Fr2HgF2Cl2 (I4/mmm)

The starting structure is a guess, made by putting other elements into another crystal's structure, with its cell estimated from like compounds, by learned potentials and a fit to DFT's volumes.

Structure relaxed by HSE06 in our DFT code. Also run on that structure: r2SCAN+rVV10+SOC (our DFT code). Relaxed separately: r2SCAN (our DFT code) and the machine-learned potential PET-MAD-S 1.6.

Computing times, on virtual CPUs of a shared Intel Xeon server
Method | k-points | One run
HSE06 (our DFT code) | 5×5×5 | 88 s on 4 CPUs
HSE06 (VASP) | 3×3×3 | not given
r2SCAN (our DFT code) | 5×5×5 | 73 s on 1 CPU
r2SCAN+rVV10+SOC (our DFT code) | 5×5×5 | 75 s on 2 CPUs
HISS (our DFT code) | 3×3×3 | 2.1 min on 1 CPU
PET-MAD-S 1.6 | n/a | under 1 s on 1 CPU
One run is the wall time to compute the 7-atom cell from scratch, at fixed geometry with those k-points, plus any analysis of its bands, orbitals and charges, which differs between methods. Semilocal runs correct the energies, forces and stresses of HSE06 (VASP) and HISS (our DFT code) for a coarse k-mesh, and a single run's time leaves them out.

The crystal is tetragonal (I4/mmm). Its primitive cell in JSON:
{"lattice_angstrom": [[0.0, -5.0443, 0.0], [-5.0443, 0.0, 0.0], [2.5221, -2.5221, -8.199]], "species": ["F", "F", "Cl", "Cl", "Hg", "Fr", "Fr"], "fractional": [[0.5, 0.0, 0.0], [0.0, 0.5, 0.0], [0.1497, 0.8503, 0.7006], [0.8503, 0.1497, 0.2994], [0.0, 0.0, 0.0], [0.3781, 0.6219, 0.2437], [0.6219, 0.3781, 0.7563]]}

At 0 K, PBEsol in our DFT code finds no imaginary vibration at the zone centre.

Property | HSE06 | r2SCAN | r2SCAN+rVV10+SOC | PET-MAD-S 1.6
Band gap (eV) | 3.72 | 2.73 | 2.67 | n/a
Formation energy (eV/atom) | −1.878 | −2.024 | n/a | −2.080
Volume per atom (Å³) | 29.80 | 29.07 | n/a | 28.36
Bulk modulus (GPa) | n/a | n/a | n/a | 30
Harmonic-mean electron mass (m_e) | n/a | 0.530 | 0.517 | n/a
Harmonic-mean hole mass (m_e) | n/a | 2.11 | 1.99 | n/a

In HSE06 the gap is indirect; the conduction edge is mainly Hg s and Cl p.